Computed properties of LaPt4Ni (P6/mmm)

The starting structure is a guess, made by putting other elements into another crystal's structure, and relaxing or resizing it with learned potentials.

Our DFT code relaxed the cell in r2SCAN, with our DFT code's soft PAW datasets, plane waves to 500 eV, Gaussian smearing of 0.1 eV. A copy was also relaxed with the hybrid HSE06 (our DFT code) and PBEsol (our DFT code).

Computing times, on virtual CPUs of a shared AMD EPYC server
Method | k-points | One run
r2SCAN (our DFT code) | 7×7×4 | 56 s on 1 CPU
PBEsol (our DFT code) | 7×7×4 | 39 s on 1 CPU
LAK (VASP) | 7×7×4 | not given
r2SCAN-L (VASP) | 7×7×4 | not given
HSE06 (our DFT code) | 7×7×4 | 68 s on 8 CPUs
One run is the wall time to compute the 12-atom cell from scratch, at fixed geometry with those k-points, plus any analysis of its bands, orbitals and charges, which differs between methods.

The properties listed below are for a state with no moment on Ni. HSE06 tends to make a metal's bands too wide and its moments too large, so a GGA is often nearer to measurement. The density of states is a broadened average over interpolated bands, and can be 20% or more from the value at the Fermi level itself.

The crystal is hexagonal (P6/mmm). Its primitive cell in extended XYZ format, in Å:
12
Lattice="5.3856 0 0 -2.6928 4.6641 0 0 0 8.4682" pbc="T T T"
Ni 0 3.109 0
Ni 2.693 1.555 0
La 0 0 0
La 0 0 4.234
Pt 0 3.109 4.234
Pt 2.693 1.555 4.234
Pt 2.693 0 1.995
Pt 2.693 0 6.473
Pt 1.346 2.332 1.995
Pt 1.346 2.332 6.473
Pt -1.346 2.332 1.995
Pt -1.346 2.332 6.473

Formation energy (eV/atom): r2SCAN gives −0.777, HSE06 gives −0.789, PBEsol gives −0.694
Volume per atom (Å³): r2SCAN gives 17.73, HSE06 gives 17.62, PBEsol gives 17.36
Bulk modulus (GPa): r2SCAN gives 189, HSE06 gives 187, PBEsol gives 198
Density of states within 0.4 eV of E_F (states/eV per atom): r2SCAN gives 0.72, HSE06 gives 0.54, PBEsol gives 0.77
Shear modulus (GPa): r2SCAN gives 77, HSE06 gives 76, PBEsol gives 83
Debye temperature from elasticity (K): r2SCAN gives 287, HSE06 gives 286, PBEsol gives 298

It has no band gap in r2SCAN, and the states at the Fermi level are mainly Pt d and Ni d. It has none in HSE06 either.

At 0 K, PBEsol finds no imaginary vibration at the zone centre.